Relaxed structures from a DFT study of interstitial H in amorphous In-Ga oxide (In:Ga = 3:1)

They can include metastable forms and reference structures, such as a clean host or a free molecule. Learned potentials proposed many of the starting structures, and made any amorphous part.

A periodic cell (Ga18HIn54O108, charge +1), relaxed in HSE06:
181
Lattice="13.2629 0 0 0 13.2629 0 0 0 13.2629" pbc="T T T"
O 8.573 6.025 0.012
O 1.47 1.354 0.187
O 5.203 7.349 0.324
O 4.527 10.061 0.323
O 8.966 0.953 0.542
Ga 7.243 1.548 0.511
O 10.649 8.758 0.497
O 4.096 12.687 0.831
O 0.676 4.187 0.948
O 7.742 9.072 1.022
O 12.302 11.702 0.966
In 7.381 4.789 1.106
In 11.97 4.991 1.103
O 1.01 9.246 1.161
In 2.611 10.752 1.181
O 9.467 11.318 1.156
H 7.532 12.344 1.278
In 3.978 6.024 1.414
In 10.269 2.216 1.497
In 9.197 7.528 1.506
O 2.019 6.701 1.596
In 5.701 8.94 1.59
O 6.742 11.861 1.565
O 2.937 2.88 1.703
O 5.494 4.703 1.811
In 11.22 10.17 1.98
O 10.619 6.141 2.141
O 6.412 1.514 2.174
O 11.623 3.393 2.349
O 8.631 3.522 2.267
O 1.514 12.233 2.286
In 1.708 1.268 2.36
In 5.212 13.069 2.604
In 8.213 10.562 2.741
In 4.665 3.102 2.797
In 1.413 4.651 2.816
O 7.875 6.339 2.759
In 0.599 7.864 2.778
O 4.648 7.612 3.044
Ga 13.025 12.273 3.023
O 13.06 0.845 3.097
O 9.688 9.101 3.101
O 3.513 10.335 3.077
O 3.446 0.6 3.44
O 9.991 1.376 3.41
O 11.286 11.785 3.385
O 3.383 4.851 3.524
O 13.254 6.006 3.532
O 12.46 9.239 3.522
O 6.608 9.379 3.524
In 9.589 5.116 3.597
In 7.89 2.228 3.894
O 0.983 3.057 4.061
In 6.527 7.16 4.051
Ga 3.525 8.726 4.091
In 2.65 11.989 4.122
Ga 10.043 12.925 4.124
In 12.135 2.387 4.195
O 8.475 12.011 4.165
O 5.743 2.571 4.448
O 1.725 8.534 4.384
O 5.636 12.078 4.383
O 0.571 11.6 4.706
In 10.807 8.775 4.846
O 11.048 4.144 4.882
O 8.339 4.021 5.007
Ga 5.913 10.349 4.98
O 5.776 5.441 5.057
O 10.061 6.758 5.066
Ga 3.94 5.305 5.204
Ga 0.314 9.78 5.242
In 12.236 5.812 5.48
O 4.482 9.354 5.546
O 8.262 1.136 5.605
O 10.904 0.117 5.696
O 3.486 6.967 5.81
O 12.702 7.812 5.865
In 7.086 12.738 5.926
O 6.962 7.696 5.995
O 2.713 1.469 6.099
In 4.735 1.997 6.139
In 1.426 3.13 6.127
Ga 6.954 4.572 6.142
O 11.941 10.299 6.109
O 3.007 11.853 6.093
O 12.666 2.395 6.281
O 3.585 3.952 6.413
O 0.905 5.247 6.518
In 1.493 7.392 6.465
O 9.531 9.247 6.493
O 6.937 10.679 6.454
In 9.888 4.023 6.646
In 8.854 7.205 6.762
O 1.408 9.473 6.805
In 12.305 12.265 6.766
O 5.477 0.313 6.986
Ga 9.651 0.646 7.034
In 5.116 7.792 6.978
Ga 2.418 0.014 7.075
O 6.245 3.272 7.258
O 8.218 5.234 7.353
O 11.216 5.433 7.351
Ga 8.521 10.531 7.523
O 8.599 12.446 7.457
In 3.06 10.404 7.571
O 0.652 0.071 7.702
O 9.4 2.386 7.797
In 11.405 9.404 7.976
O 5.338 6.046 8.077
O 11.164 0.262 8.257
In 12.599 1.881 8.273
O 1.173 3.091 8.328
O 4.662 9.349 8.307
In 4.527 4.083 8.356
Ga 1.221 5.087 8.473
O 1.875 6.896 8.459
O 9.974 7.562 8.505
O 3.074 12.4 8.606
O 12.526 11.16 8.68
O 4.034 2.034 8.837
O 7.518 9.137 8.812
In 7.667 2.955 8.892
Ga 11.527 6.38 8.918
O 9.851 10.494 8.918
In 4.98 0.11 9
O 12.488 8.003 9.019
O 12.928 5.166 9.415
Ga 6.015 10.025 9.416
O 6.357 11.821 9.38
In 0.967 12.167 9.535
O 2.883 4.598 9.642
O 1.95 10.178 9.597
Ga 8.801 8.205 9.775
O 6.684 1.331 9.851
In 6.202 6.079 9.921
In 1.098 8.21 9.899
In 10.927 12.054 9.906
In 2.382 2.506 10.047
O 6.028 4.005 9.995
O 12.163 2.162 10.272
O 8.044 6.58 10.364
O 8.946 3.495 10.513
O 1.695 0.628 10.651
In 7.626 12.913 10.731
O 11.016 6.253 10.76
O 9.609 0.226 10.926
O 4.547 6.631 10.965
O 5.241 9.538 11.029
O 12.797 12.523 11.09
Ga 3.023 5.607 11.209
In 3.269 10.511 11.178
O 4.302 12.335 11.237
In 10.368 2.215 11.277
O 1.376 6.459 11.26
O 9.53 8.648 11.343
In 5.705 2.474 11.458
In 12.867 4.933 11.454
In 9.333 5.28 11.527
O 1.053 3.344 11.625
O 13.203 8.992 11.678
In 0.022 1.291 11.877
O 3.699 2.232 11.855
O 2.798 8.594 11.93
O 10.755 11.108 11.898
In 11.401 7.966 11.964
O 7.483 11.268 11.984
Ga 4.591 8.136 12.06
In 3.003 0.264 12.441
O 6.416 0.564 12.44
O 11.05 4.087 12.473
In 13.067 10.931 12.476
O 1.907 11.458 12.54
In 8.979 10.051 12.737
O 3.23 4.887 12.891
In 5.644 11.762 12.855
O 11.436 1.303 12.976
O 6.986 3.194 12.973
O 12.621 6.51 13.031
In 1.234 7.644 13.053
In 10.478 12.717 13.202
Ga 2.118 3.356 13.253

A periodic cell (Ga18HIn54O108, charge -1), relaxed in r2SCAN:
181
Lattice="13.2629 0 0 0 13.2629 0 0 0 13.2629" pbc="T T T"
Ga 1.999 3.26 0.07
O 1.512 1.348 0.202
O 9.099 1.255 0.195
O 4.271 10.071 0.158
Ga 7.321 1.528 0.537
O 5.622 7.472 0.485
O 10.567 8.812 0.504
O 4.036 12.775 0.819
O 0.638 4.247 0.924
In 4.029 6.193 1.014
O 7.723 9.17 0.992
O 12.308 11.719 0.977
In 7.306 4.854 1.128
O 0.951 9.285 1.106
O 9.447 11.444 1.132
In 2.549 10.81 1.153
In 10.334 2.397 1.386
In 12.063 5.212 1.417
O 2.059 6.725 1.516
In 9.059 7.603 1.507
In 5.587 9.258 1.638
O 6.304 11.413 1.677
O 5.38 4.82 1.827
O 2.824 2.926 1.871
In 11.165 10.213 1.969
O 6.677 1.274 2.238
O 8.624 3.579 2.229
O 10.497 6.259 2.197
O 1.475 12.201 2.328
In 1.749 1.174 2.371
O 11.67 3.454 2.398
In 8.101 10.719 2.638
In 5.242 12.997 2.631
In 0.63 7.922 2.746
In 1.481 4.642 2.797
O 7.806 6.344 2.781
In 4.561 3.303 2.95
O 4.575 7.691 3.017
O 3.531 10.345 3.046
O 9.599 9.22 3.083
Ga 12.999 12.27 3.08
O 13.103 0.844 3.178
O 9.997 1.39 3.275
O 13.179 6.02 3.335
O 11.263 11.789 3.421
O 3.465 0.534 3.46
O 12.437 9.257 3.497
In 9.501 5.164 3.616
O 6.632 9.364 3.597
In 7.91 2.186 3.828
O 3.303 4.848 3.753
In 6.412 7.197 4.014
O 0.871 3.181 4.142
Ga 3.53 8.761 4.125
Ga 10.025 12.983 4.093
In 12.103 2.393 4.228
In 2.667 11.954 4.157
O 8.45 12.078 4.159
O 5.716 2.528 4.441
O 1.728 8.558 4.381
O 5.619 12.071 4.481
In 10.723 8.871 4.799
O 0.548 11.595 4.766
O 11.029 4.2 4.855
O 8.327 3.976 4.971
Ga 5.952 10.334 5.036
O 5.745 5.425 5.061
O 10.086 6.823 5.06
Ga 0.292 9.733 5.266
Ga 3.918 5.362 5.367
In 12.222 5.864 5.448
O 10.962 0.209 5.63
O 8.328 1.167 5.597
O 4.46 9.406 5.603
O 12.771 7.839 5.817
O 3.506 7.033 5.941
In 7.107 12.767 5.926
O 2.694 1.52 6.048
O 6.943 7.683 5.985
Ga 6.979 4.578 6.105
O 11.902 10.296 6.09
O 2.996 11.897 6.128
In 4.733 2.057 6.239
In 1.399 3.189 6.163
O 12.586 2.498 6.349
O 9.482 9.283 6.481
O 6.926 10.695 6.534
O 3.583 4.005 6.561
In 9.932 4.013 6.643
O 0.895 5.303 6.561
In 1.5 7.416 6.581
In 12.351 12.28 6.713
In 8.853 7.233 6.761
O 1.417 9.503 6.834
O 5.527 0.349 7.011
Ga 9.691 0.675 7.008
Ga 2.426 0.09 7.083
In 5.178 7.838 7.083
O 6.279 3.326 7.28
O 8.266 5.25 7.272
O 11.234 5.465 7.332
O 8.651 12.465 7.426
In 3.098 10.448 7.599
Ga 8.518 10.553 7.552
O 0.658 0.114 7.709
O 9.446 2.397 7.829
In 11.4 9.399 7.969
O 11.187 0.245 8.218
In 12.563 1.92 8.323
O 5.387 6.139 8.268
O 1.19 3.1 8.351
O 4.684 9.394 8.384
In 4.596 4.185 8.455
Ga 1.216 5.092 8.55
O 10.087 7.629 8.464
O 1.911 6.883 8.572
O 12.556 11.138 8.644
O 3.11 12.498 8.603
O 4.079 2.075 8.73
O 7.537 9.044 8.805
In 7.692 2.991 8.91
Ga 11.57 6.359 8.926
O 12.575 7.963 8.909
O 9.843 10.502 8.936
In 5.02 0.104 9.027
O 6.442 11.787 9.331
O 12.888 5.069 9.433
Ga 6.089 9.995 9.482
In 1.009 12.149 9.532
O 2.037 10.259 9.58
O 2.899 4.613 9.731
Ga 8.821 8.067 9.743
O 6.702 1.324 9.851
In 1.083 8.303 9.908
In 10.953 12.048 9.878
In 2.444 2.482 10.011
O 8.363 6.267 9.992
O 6.062 4.047 10.065
In 6.334 6.157 10.138
O 12.082 2.179 10.311
O 1.693 0.625 10.62
O 8.866 3.396 10.607
In 7.643 12.893 10.731
O 11.072 6.227 10.79
O 9.642 0.16 10.922
O 5.325 9.402 11.069
O 12.784 12.522 11.054
O 4.381 12.286 11.198
In 3.407 10.4 11.285
In 10.295 2.149 11.413
Ga 2.818 5.438 11.386
O 1.178 6.28 11.386
O 9.374 8.558 11.372
In 5.761 2.469 11.486
In 12.762 4.853 11.533
O 1.044 3.294 11.623
In 9.35 5.219 11.551
O 2.385 8.615 11.627
O 13.045 8.987 11.634
O 3.766 2.106 11.713
H 3.121 7.857 11.682
In 0.039 1.281 11.833
O 3.906 6.826 11.911
Ga 5.571 7.735 11.921
O 10.763 11.076 11.897
O 7.432 11.23 11.94
In 11.279 7.954 12.002
In 3.017 0.218 12.363
O 6.48 0.548 12.47
O 10.949 4.011 12.549
In 13.035 10.917 12.46
O 1.871 11.478 12.47
In 8.958 10.092 12.725
O 3.257 4.578 12.946
In 5.66 11.805 12.939
O 11.582 1.273 13.034
In 1.07 7.631 13.039
O 6.87 3.194 13.101
O 8.493 6.07 13.23
O 12.474 6.572 13.159
In 10.523 12.748 13.193

A periodic cell (Ga18HIn54O108, charge -1), relaxed in HSE06:
181
Lattice="13.2629 0 0 0 13.2629 0 0 0 13.2629" pbc="T T T"
Ga 1.959 3.258 0.104
O 9.113 1.247 0.212
O 1.523 1.335 0.195
O 4.247 10.085 0.18
O 5.602 7.49 0.45
Ga 7.334 1.508 0.54
O 10.568 8.824 0.5
O 12.27 11.685 0.848
O 4.014 12.808 0.835
O 0.641 4.265 0.964
In 4.03 6.194 0.972
O 7.737 9.162 0.978
In 7.324 4.84 1.121
O 0.955 9.242 1.11
O 9.448 11.445 1.103
In 2.506 10.785 1.167
In 10.333 2.387 1.396
In 12.086 5.251 1.475
O 2.082 6.721 1.517
In 9.069 7.61 1.493
In 5.606 9.253 1.61
O 6.301 11.401 1.657
O 5.386 4.828 1.78
O 2.795 2.897 1.925
In 11.205 10.248 1.948
O 6.717 1.231 2.244
O 8.624 3.577 2.237
O 10.466 6.243 2.188
In 1.834 1.056 2.3
O 11.671 3.458 2.369
O 1.427 12.135 2.4
In 8.116 10.721 2.6
In 5.262 12.98 2.626
In 1.497 4.675 2.812
O 7.808 6.356 2.778
In 0.64 7.953 2.768
In 4.551 3.357 2.928
O 4.604 7.71 3.004
O 3.548 10.365 3.028
O 9.634 9.256 3.053
O 13.254 0.899 3.311
O 10.058 1.415 3.297
O 13.178 6.066 3.3
Ga 13.046 12.335 3.311
O 11.305 11.864 3.359
O 3.477 0.456 3.468
O 12.441 9.285 3.515
In 9.488 5.189 3.632
O 6.663 9.364 3.568
O 3.32 4.882 3.746
In 7.91 2.202 3.817
In 6.419 7.213 4.006
Ga 3.557 8.781 4.093
O 8.481 12.05 4.127
Ga 10.024 12.999 4.092
In 12.136 2.464 4.216
In 2.704 11.909 4.188
O 0.779 3.418 4.263
O 1.76 8.63 4.348
O 5.688 2.543 4.398
O 5.652 12.054 4.463
In 10.71 8.914 4.78
O 11.025 4.243 4.858
O 0.561 11.597 4.9
O 8.324 3.981 4.965
Ga 5.989 10.318 5.016
O 5.756 5.446 5.065
O 10.121 6.87 5.06
Ga 0.317 9.679 5.31
Ga 3.932 5.365 5.371
O 8.354 1.129 5.527
In 12.253 5.862 5.462
O 4.505 9.378 5.563
O 10.951 0.115 5.656
O 12.895 7.792 5.79
In 7.113 12.767 5.896
O 3.502 7.018 5.974
O 6.947 7.693 5.974
O 2.682 1.536 6.058
Ga 6.99 4.6 6.109
O 11.918 10.234 6.112
O 3.026 11.891 6.15
In 4.723 2.082 6.2
In 1.38 3.195 6.217
O 12.56 2.483 6.362
O 9.476 9.306 6.469
O 6.938 10.709 6.517
O 3.603 4.001 6.553
In 9.939 4.036 6.647
O 0.911 5.296 6.652
In 8.865 7.267 6.736
In 1.536 7.39 6.658
In 12.351 12.239 6.742
O 1.467 9.474 6.86
O 5.549 0.396 6.964
Ga 9.693 0.662 6.997
Ga 2.423 0.091 7.075
In 5.185 7.833 7.07
O 8.293 5.294 7.228
O 6.294 3.34 7.274
O 11.245 5.476 7.333
O 8.616 12.49 7.425
Ga 8.512 10.574 7.542
In 3.098 10.464 7.639
O 0.661 0.095 7.711
O 9.41 2.4 7.773
In 11.37 9.407 7.995
O 11.179 0.242 8.217
O 5.385 6.126 8.25
In 12.562 1.894 8.32
O 4.694 9.399 8.348
O 1.172 3.079 8.388
In 4.596 4.174 8.452
O 10.067 7.642 8.461
Ga 1.204 5.087 8.603
O 12.547 11.138 8.645
O 3.124 12.519 8.6
O 4.07 2.079 8.712
O 1.898 6.887 8.651
O 7.532 9.071 8.831
In 7.68 2.948 8.904
Ga 11.564 6.37 8.931
O 12.566 7.973 8.887
O 9.839 10.539 8.905
In 5.037 0.131 8.962
O 6.397 11.799 9.346
O 12.868 5.074 9.462
Ga 6.066 10 9.488
In 1.003 12.161 9.527
O 2.023 10.282 9.608
O 2.893 4.593 9.74
Ga 8.801 8.061 9.749
O 6.685 1.313 9.854
In 1.052 8.333 9.913
In 10.927 12.075 9.865
In 2.452 2.464 10.017
O 8.341 6.269 9.999
O 6.056 4.028 10.056
In 6.321 6.135 10.12
O 12.075 2.139 10.293
O 1.685 0.619 10.63
O 8.864 3.388 10.573
In 7.617 12.88 10.744
O 11.048 6.247 10.786
O 9.598 0.189 10.88
O 5.273 9.378 11.048
O 12.776 12.519 11.024
O 4.356 12.243 11.241
In 3.38 10.382 11.332
In 10.293 2.144 11.388
Ga 2.795 5.399 11.407
O 1.158 6.231 11.435
O 9.373 8.568 11.365
In 5.77 2.463 11.491
In 12.737 4.844 11.546
In 9.344 5.205 11.527
O 1.022 3.276 11.648
O 2.351 8.59 11.625
O 13.018 8.968 11.623
O 3.791 2.067 11.672
H 3.072 7.835 11.684
In 0.03 1.277 11.822
O 10.704 11.106 11.831
O 3.861 6.8 11.943
Ga 5.523 7.711 11.886
O 7.397 11.216 11.938
In 11.259 7.942 12.018
In 3.022 0.208 12.348
In 13.016 10.905 12.387
O 6.484 0.539 12.474
O 10.936 3.992 12.472
O 1.847 11.46 12.497
In 8.95 10.103 12.706
In 5.635 11.81 12.944
O 11.576 1.268 13.011
O 3.249 4.53 12.956
O 6.87 3.171 13.109
In 1.054 7.593 13.055
O 8.502 6.042 13.221
O 12.45 6.558 13.17
In 10.544 12.735 13.177
